Relaxed point defects in Cd8Te7Se (F-43m)

Each is one defect in a periodic cell, named by the atoms that it adds and removes. Nearby atoms may have rearranged, and its site needn't be the most stable one. Unless it was free, the lattice is the bulk crystal's, which may come from another functional.

One interstitial Co atom (Cd32CoSe4Te28, charge +3, atomic moments summing to 2 μB), relaxed in r2SCAN+rVV10:
65
Lattice="0 12.9314 0 -12.9314 0 0 0 0 12.9314" pbc="T T T"
Te -6.472 6.444 0.025
Te -9.714 9.676 0.039
Te -0.052 0.034 0.059
Te -3.203 3.161 0.088
Cd -5.088 1.536 1.554
Cd -11.164 1.627 1.637
Co -1.598 1.601 1.587
Cd -8.097 4.835 1.631
Cd -1.56 5.05 1.557
Cd -11.394 8.006 1.56
Cd -4.846 8.082 1.635
Cd -1.632 11.164 1.633
Cd -8.035 11.36 1.568
Te -3.183 0.075 3.176
Te -0.092 3.155 3.185
Te -9.712 6.47 3.222
Te -6.49 9.685 3.233
Te -6.485 3.236 3.264
Te -3.266 6.445 3.265
Te -12.907 9.668 3.265
Te -9.7 12.875 3.272
Cd -8.097 1.614 4.854
Cd -11.247 4.9 4.91
Cd -4.939 4.912 4.937
Cd -8.022 8.006 4.928
Cd -1.631 8.084 4.85
Cd -4.881 11.266 4.88
Cd -11.381 11.353 4.945
Cd -1.554 1.536 5.08
Te -6.462 0.001 6.463
Te -9.721 3.197 6.492
Te -3.268 3.233 6.478
Se -6.486 6.448 6.481
Te -0.032 6.441 6.469
Te -9.704 9.677 6.465
Te -3.239 9.686 6.483
Se 0 12.885 6.506
Cd -11.396 1.537 8.029
Cd -8.03 4.902 8.025
Cd -4.933 8.008 8.017
Cd -1.572 11.359 8.035
Cd -4.843 1.612 8.106
Cd -1.634 4.833 8.1
Cd -11.312 8.078 8.089
Cd -8.087 11.304 8.087
Te -9.711 0.019 9.702
Te -12.901 3.246 9.693
Te -6.496 3.199 9.71
Te -9.704 6.442 9.7
Te -3.231 6.473 9.705
Te -6.47 9.679 9.697
Te -0.045 9.675 9.707
Te -3.267 12.877 9.705
Cd -1.631 1.627 11.183
Cd -4.909 4.897 11.246
Cd -11.233 11.216 11.228
Cd -8.088 8.081 11.311
Cd -8.031 1.539 11.386
Cd -11.375 4.928 11.369
Cd -1.564 8.007 11.391
Cd -4.948 11.354 11.377
Te -9.694 3.249 12.893
Se -12.926 6.469 12.92
Te -3.271 9.669 12.903
Se -6.512 12.887 12.924

One interstitial Co atom (Cd32CoSe4Te28, charge +1, atomic moments summing to 1.9 μB), loosely relaxed in r2SCAN+rVV10:
65
Lattice="0 12.9314 0 -12.9314 0 0 0 0 12.9314" pbc="T T T"
Te -9.713 9.702 0.023
Cd -4.98 1.613 1.494
Cd -1.622 4.976 1.489
Cd -11.41 8.045 1.54
Cd -8.047 11.404 1.54
Cd -11.372 1.635 1.572
Cd -8.137 4.89 1.57
Cd -4.885 8.14 1.573
Cd -1.626 11.384 1.569
Te -9.748 0.021 3.198
Te -3.22 0.136 3.239
Te -0.137 3.215 3.243
Te -6.508 3.267 3.201
Te -9.747 6.485 3.217
Te -3.273 6.498 3.202
Te -6.487 9.744 3.22
Te -0.029 9.745 3.198
Co -2.587 2.577 3.878
Cd -8.141 1.656 4.808
Cd -11.376 4.883 4.829
Cd -1.657 8.143 4.806
Cd -4.875 11.387 4.825
Cd -4.977 4.974 4.855
Cd -7.996 8.001 4.859
Cd -11.248 11.248 4.851
Cd -1.114 1.153 5.294
Te -3.217 3.217 6.318
Te -6.532 0.031 6.429
Te -9.751 3.261 6.446
Te -0.03 6.534 6.426
Te -3.275 9.739 6.443
Se -6.48 6.467 6.458
Te -9.635 9.634 6.465
Se -12.645 12.626 6.762
Cd -4.873 1.635 8.002
Cd -8.049 4.92 7.993
Cd -1.625 4.885 8.002
Cd -4.927 8.045 7.992
Cd -11.255 1.606 8.144
Cd -11.303 8.086 8.084
Cd -8.073 11.309 8.082
Cd -1.621 11.254 8.141
Te -6.484 3.24 9.648
Te -0.031 3.263 9.65
Te -3.249 6.477 9.648
Te -3.273 0.022 9.654
Te -9.713 6.442 9.692
Te -6.451 9.701 9.695
Te -0.002 9.637 9.755
Te -9.638 12.924 9.756
Cd -1.659 1.659 11.254
Cd -11.411 4.924 11.347
Cd -4.889 4.888 11.259
Cd -8.117 8.113 11.283
Cd -11.306 11.307 11.309
Cd -4.925 11.406 11.35
Cd -7.995 1.599 11.384
Cd -1.601 7.999 11.383
Se -6.478 0.008 12.927
Te -0.032 0.036 12.859
Te -9.742 3.245 12.9
Te -3.273 3.263 12.899
Te -6.492 6.49 12.906
Se -0.018 6.468 12.924
Te -3.246 9.741 12.905

One interstitial Co atom (Cd32CoSe4Te28, charge -1), relaxed in r2SCAN+rVV10:
65
Lattice="0 12.9314 0 -12.9314 0 0 0 0 12.9314" pbc="T T T"
Se -0.021 6.451 0.009
Te -9.737 9.717 0.007
Cd -4.967 1.605 1.491
Cd -1.632 4.934 1.52
Cd -11.433 8.053 1.541
Cd -8.069 11.426 1.534
Cd -11.468 1.752 1.637
Cd -8.169 4.9 1.57
Cd -4.902 8.163 1.555
Cd -1.715 11.441 1.605
Te -9.779 0.051 3.182
Te -3.215 0.246 3.201
Te -6.526 3.289 3.169
Te -9.762 6.504 3.219
Te -3.31 6.525 3.176
Te -6.5 9.766 3.203
Te -0.054 9.77 3.189
Te -0.282 3.204 3.258
Co -2.285 2.235 4.218
Cd -11.471 4.832 4.705
Cd -4.821 11.474 4.704
Cd -8.128 1.661 4.798
Cd -7.965 7.986 4.827
Cd -1.665 8.125 4.8
Cd -11.212 11.219 4.838
Cd -4.954 4.943 4.865
Cd -0.927 0.871 5.577
Te -3.198 3.242 6.226
Te -6.486 0.053 6.409
Te -9.782 3.279 6.403
Se -6.478 6.474 6.448
Te -0.038 6.511 6.419
Te -3.287 9.778 6.402
Te -9.587 9.606 6.458
Se -12.389 12.372 7.016
Cd -4.819 1.748 7.927
Cd -8.07 4.926 7.958
Cd -1.715 4.861 7.958
Cd -11.329 8.097 8.05
Cd -4.926 8.072 7.955
Cd -8.065 11.359 8.045
Cd -11.221 1.626 8.164
Cd -1.633 11.209 8.178
Te -3.286 0.047 9.62
Te -6.504 3.258 9.621
Te -0.053 3.273 9.628
Te -3.254 6.525 9.638
Te -9.731 6.45 9.676
Te -6.465 9.721 9.673
Te -9.595 0.013 9.788
Te -0.006 9.596 9.801
Cd -4.91 4.919 11.214
Cd -1.668 1.66 11.266
Cd -11.427 4.917 11.343
Cd -8.133 8.128 11.267
Cd -11.333 11.351 11.298
Cd -4.923 11.426 11.33
Cd -7.973 1.641 11.406
Cd -1.602 7.968 11.429
Se -6.487 0.008 12.909
Te -0.041 0.047 12.887
Te -9.761 3.244 12.899
Te -3.316 3.295 12.853
Te -6.518 6.502 12.893
Te -3.252 9.749 12.882

One interstitial Co atom (Cd32CoSe4Te28, atomic moments summing to 1.1 μB), loosely relaxed in r2SCAN+rVV10:
65
Lattice="0 12.9314 0 -12.9314 0 0 0 0 12.9314" pbc="T T T"
Te -9.727 9.714 0.012
Cd -4.982 1.613 1.502
Cd -1.632 4.986 1.472
Cd -11.442 8.069 1.532
Cd -8.06 11.42 1.531
Cd -11.387 1.669 1.578
Cd -8.17 4.911 1.551
Cd -4.895 8.161 1.56
Cd -1.711 11.468 1.64
Te -9.765 0.027 3.199
Te -6.547 3.295 3.165
Te -0.126 3.302 3.154
Te -9.762 6.518 3.204
Te -3.305 6.511 3.179
Te -6.504 9.756 3.21
Te -0.058 9.772 3.192
Te -3.266 0.223 3.255
Co -2.235 2.346 4.123
Cd -8.13 1.665 4.796
Cd -11.391 4.882 4.788
Cd -4.983 4.956 4.849
Cd -7.979 7.987 4.842
Cd -1.671 8.129 4.79
Cd -11.218 11.202 4.849
Cd -4.868 11.428 4.772
Cd -0.836 0.975 5.486
Te -3.27 3.206 6.245
Te -6.54 0.029 6.429
Te -9.77 3.262 6.43
Te -0.056 6.509 6.418
Te -3.285 9.756 6.418
Se -6.485 6.473 6.452
Te -9.611 9.591 6.471
Se -12.431 12.411 6.979
Cd -1.709 4.821 7.926
Cd -4.871 1.683 7.968
Cd -8.064 4.929 7.971
Cd -4.923 8.053 7.973
Cd -11.34 8.077 8.067
Cd -8.089 11.318 8.075
Cd -11.221 1.611 8.186
Cd -1.642 11.224 8.167
Te -3.286 0.04 9.638
Te -6.505 3.253 9.636
Te -0.058 3.269 9.621
Te -3.243 6.484 9.621
Te -9.726 6.449 9.681
Te -6.45 9.71 9.683
Te -0.013 9.611 9.782
Te -9.611 12.924 9.8
Cd -4.896 4.905 11.227
Cd -1.67 1.67 11.263
Cd -11.442 4.931 11.325
Cd -8.126 8.126 11.27
Cd -11.34 11.327 11.314
Cd -4.923 11.417 11.344
Cd -7.981 1.622 11.404
Cd -1.63 7.996 11.397
Se -6.485 0.009 12.918
Te -0.056 0.041 12.883
Te -9.761 3.258 12.875
Te -3.306 3.283 12.876
Te -6.504 6.504 12.889
Se -0.024 6.491 12.903
Te -3.243 9.768 12.912

One interstitial Co atom (Cd32CoSe4Te28, charge +2, atomic moments summing to 2.7 μB), relaxed in r2SCAN+rVV10:
65
Lattice="0 12.9314 0 -12.9314 0 0 0 0 12.9314" pbc="T T T"
Te -6.469 6.441 0.028
Te -9.708 9.676 0.037
Te -0.053 0.025 0.056
Te -3.205 3.164 0.099
Cd -5.095 1.536 1.563
Cd -11.177 1.618 1.633
Co -1.59 1.602 1.574
Cd -8.101 4.829 1.627
Cd -1.565 5.062 1.559
Cd -11.391 8.012 1.56
Cd -4.854 8.078 1.633
Cd -1.636 11.161 1.634
Cd -8.041 11.357 1.571
Te -3.176 0.083 3.175
Te -0.093 3.161 3.184
Te -9.709 6.471 3.221
Te -6.49 9.687 3.232
Te -6.492 3.236 3.271
Te -3.267 6.452 3.268
Te -12.909 9.669 3.267
Te -9.704 12.879 3.27
Cd -8.105 1.604 4.86
Cd -11.251 4.894 4.901
Cd -4.936 4.909 4.934
Cd -8.023 8.008 4.928
Cd -1.632 8.079 4.855
Cd -4.883 11.259 4.878
Cd -11.38 11.352 4.942
Cd -1.555 1.546 5.081
Te -6.459 -0.001 6.462
Te -9.721 3.202 6.491
Te -3.268 3.238 6.485
Se -6.484 6.449 6.481
Te -0.027 6.44 6.467
Te -9.703 9.68 6.463
Te -3.234 9.69 6.488
Se 0.001 12.891 6.505
Cd -11.394 1.541 8.033
Cd -8.031 4.901 8.026
Cd -4.93 8.01 8.02
Cd -1.574 11.362 8.038
Cd -4.849 1.603 8.102
Cd -1.627 4.831 8.098
Cd -11.309 8.071 8.082
Cd -8.081 11.295 8.079
Te -9.7 0.018 9.697
Te -12.906 3.241 9.704
Te -6.493 3.199 9.71
Te -9.702 6.443 9.699
Te -3.224 6.473 9.705
Te -6.468 9.677 9.702
Te -0.038 9.677 9.702
Te -3.267 12.881 9.71
Cd -1.642 1.625 11.194
Cd -4.912 4.9 11.241
Cd -11.227 11.215 11.223
Cd -8.086 8.069 11.31
Cd -8.033 1.543 11.386
Cd -11.372 4.928 11.363
Cd -1.563 8.017 11.385
Cd -4.946 11.35 11.376
Te -9.702 3.246 12.896
Se -12.924 6.472 12.918
Te -3.27 9.67 12.907
Se -6.512 12.888 12.926
